Relaxed surfaces of ICs2In2Sb2 (I4/mmm)

Miller indices refer to the conventional cell with roughly a = 4.8 Å, c = 23.6 Å. A slab's termination, or an adsorbate's site, needn't be the most stable one. Unless it was free, the lattice is the bulk crystal's, which may come from another functional.

A (001) slab (4 Cs, 2 I, 4 In and 4 Sb atoms), relaxed in r2SCAN+rVV10 with the first 8 atoms held:
14
Lattice="6.8698 0 0 0 6.8698 0 0 0 28.4772" pbc="T T F"
In 1.717 1.717 12.048
In 5.152 1.717 12.048
In 1.717 5.152 12.048
In 5.152 5.152 12.048
Sb 0 0 13.72
Sb 3.435 3.435 13.72
Cs 3.435 0 15.905
Cs 0 3.435 15.905
Cs 0 0 8.742
Sb 3.435 0 10.377
Sb 0 3.435 10.378
I 0 0 18.121
I 3.435 3.435 18.133
Cs 0 3.435 19.771

A (001) slab (2 Cs, 1 I, 2 In and 2 Sb atoms), relaxed in r2SCAN+rVV10 with the first 2 atoms held:
7
Lattice="4.8577 0 0 0 4.8577 0 0 0 26.2916" pbc="T T F"
Sb 2.429 2.429 11.534
Cs 0 0 13.72
Sb 0 0 8.149
In 2.429 0 9.806
In 0 2.429 9.806
I 2.429 2.429 16.348
Cs 0 0 18.099

A (107) slab (16 Cs, 8 I, 16 In and 16 Sb atoms), relaxed in r2SCAN+rVV10:
56
Lattice="9.7153 0 0 -2.4288 20.8663 0 0 0 27.6449" pbc="T T F"
In 4.856 9.438 8.161
I 0.043 0.3 8.401
Cs 2.265 3.388 8.844
Cs 7.46 3.37 8.793
Sb 4.859 6.34 8.824
Sb -0.006 6.615 8.895
In -0.005 9.531 9.136
Sb 7.209 10.409 10.049
Sb 2.503 10.386 10.057
In 2.536 7.511 10.176
In 7.171 7.532 10.18
Cs 0.01 13.546 10.789
Cs 4.843 13.615 10.76
I 7.294 16.566 11.245
I 2.426 16.672 11.174
Cs -0.15 19.734 11.308
Cs 5.01 19.707 11.263
In 4.871 5.383 11.555
Sb 4.905 2.374 11.731
In -0.018 5.556 11.671
Sb -0.051 2.504 11.843
In 2.445 3.479 13.04
Sb 2.503 6.427 12.969
Sb 7.203 6.491 12.99
In 7.267 3.565 13.129
Cs 4.855 9.757 13.294
Cs -0.018 9.739 13.363
I 7.274 12.929 13.831
I 2.441 12.971 13.814
Cs 0.018 16.162 14.282
Cs 4.86 16.144 14.351
In 4.877 1.469 14.516
In -0.016 1.555 14.604
Sb 2.513 19.41 14.655
Sb 7.212 19.473 14.676
Sb 2.48 2.53 15.802
Sb 7.239 2.661 15.914
In 0.018 20.344 15.974
In 4.845 20.517 16.089
Cs 0.15 6.166 16.336
Cs 4.706 6.194 16.382
I 2.421 9.335 16.4
I 7.29 9.229 16.471
Cs 4.872 12.286 16.885
Cs -0.01 12.355 16.856
In 2.544 18.368 17.465
In 7.179 18.39 17.469
Sb 2.506 15.491 17.595
Sb 7.213 15.514 17.588
In 0.005 16.369 18.509
Sb 0.006 19.286 18.749
Cs 0.164 1.647 18.801
Sb 4.857 19.561 18.82
Cs 4.684 1.664 18.852
I 2.386 4.735 19.244
In 4.859 16.462 19.484

A (105) slab (8 Cs, 4 I, 8 In and 8 Sb atoms), relaxed in r2SCAN+rVV10:
28
Lattice="4.8577 0 0 -2.4288 17.1412 0 0 0 28.3788" pbc="T T F"
In 2.429 12.785 7.931
Sb 2.429 9.828 8.544
Cs 0 6.362 9.1
Sb 0 13.914 9.165
I 2.429 3.137 9.327
Cs 0 0.036 9.42
In 0 11.065 9.688
In 2.429 9.326 11.432
Sb 2.429 6.412 12.214
Cs 0 3.122 12.504
Cs 2.429 13.807 12.549
Sb 0 10.57 12.611
I 0 17.007 12.564
In 0 7.706 13.286
In 2.429 5.861 15.093
Sb 2.429 2.997 15.768
I 0 13.701 15.814
Cs 2.429 16.901 15.829
Cs 2.429 10.445 15.874
Sb 0 7.154 16.165
In 0 4.241 16.947
In 2.429 2.501 18.691
Cs 2.429 13.531 18.958
I 0 10.43 19.051
Sb 0 16.794 19.213
Cs 2.429 7.205 19.279
Sb 0 3.739 19.834
In 0 0.782 20.447

A (103) slab (8 Cs, 4 I, 8 In and 8 Sb atoms), relaxed in r2SCAN+rVV10:
28
Lattice="4.8577 0 0 -2.4288 14.1221 0 0 0 32.6693" pbc="T T F"
Sb 0 3.384 8.1
In 2.429 4.905 8.735
Cs 2.429 0.248 9.333
I 2.429 11.362 10.34
In 0 3.79 10.926
Cs 0 8.358 11.045
Sb 2.429 5.259 11.791
Sb 0 1.216 12.359
In 2.429 2.707 13.201
Cs 0 12.112 13.36
I 2.429 9.016 14.311
Cs 0 5.953 15.105
In 0 1.438 15.277
Sb 2.429 2.834 16.202
Sb 2.429 12.879 16.467
In 2.429 0.152 17.392
Cs 0 9.76 17.565
I 2.429 6.697 18.358
Cs 0 3.601 19.309
In 2.429 13.005 19.469
Sb 2.429 0.374 20.311
Sb 2.429 10.454 20.879
Cs 0 7.355 21.624
In 0 11.923 21.744
I 2.429 4.35 22.329
Cs 0 1.342 23.336
In 2.429 10.808 23.934
Sb 0 12.328 24.569
